Relaxed point defects in Tc9Ge10Al8 (I4mm)

Each is one defect in a periodic cell, named by the atoms that it adds and removes. Nearby atoms may have rearranged, and its site needn't be the most stable one. Unless it was free, the lattice is the bulk crystal's, which may come from another functional.

One interstitial H atom (Al16Ge20HTc18), relaxed in r2SCAN with the lattice free:
55
Lattice="0 -0.0007 -8.1504 -9.7157 0 0 0 9.6951 0.0008" pbc="T T T"
Tc -0.004 0.016 -8.148
Ge -4.862 1.646 -6.884
Ge -8.072 1.659 -6.885
Ge -1.652 1.659 -6.885
Ge -8.087 4.855 -6.886
Ge -1.637 4.855 -6.886
Ge -8.047 8.068 -6.862
Ge -4.862 8.084 -6.882
Ge -1.677 8.068 -6.862
Ge -4.862 4.851 -6.816
Al -6.457 0.021 -5.466
Al -3.267 0.021 -5.466
Al -0.004 3.265 -5.468
Al -6.478 6.47 -5.451
Al -3.246 6.47 -5.451
Al -0.004 6.457 -5.466
Ge -0.004 0.011 -5.447
Al -6.487 3.243 -5.45
Al -3.238 3.243 -5.45
Tc -8.122 1.61 -4.112
Tc -4.862 1.637 -4.09
Tc -1.602 1.61 -4.112
Tc -8.1 4.859 -4.092
Tc -4.862 4.854 -4.067
Tc -1.624 4.859 -4.092
Tc -8.118 8.111 -4.101
Tc -4.862 8.091 -4.092
Tc -1.606 8.111 -4.101
Ge -6.475 0.037 -2.83
Ge -3.249 0.037 -2.83
Ge -0.004 0.021 -2.752
Ge -6.51 3.22 -2.814
Ge -3.215 3.22 -2.814
Ge -0.004 3.236 -2.814
Ge -6.49 6.476 -2.831
Ge -3.234 6.476 -2.831
Ge -0.004 6.478 -2.822
Al -8.097 1.633 -1.378
Al -4.862 1.617 -1.387
Al -1.627 1.633 -1.378
Al -8.119 4.859 -1.394
Ge -4.862 4.854 -1.372
Al -1.605 4.859 -1.394
Al -7.954 8.09 -1.413
Al -4.862 8.114 -1.394
Al -1.77 8.09 -1.413
H -0.004 8.095 -0.779
Tc -6.479 0.018 -0.008
Tc -3.245 0.018 -0.008
Tc -0.004 3.244 -0.016
Tc -6.462 3.265 -0.033
Tc -3.262 3.265 -0.033
Tc -6.456 6.453 -0.029
Tc -3.268 6.453 -0.029
Tc -0.004 6.481 -0.021
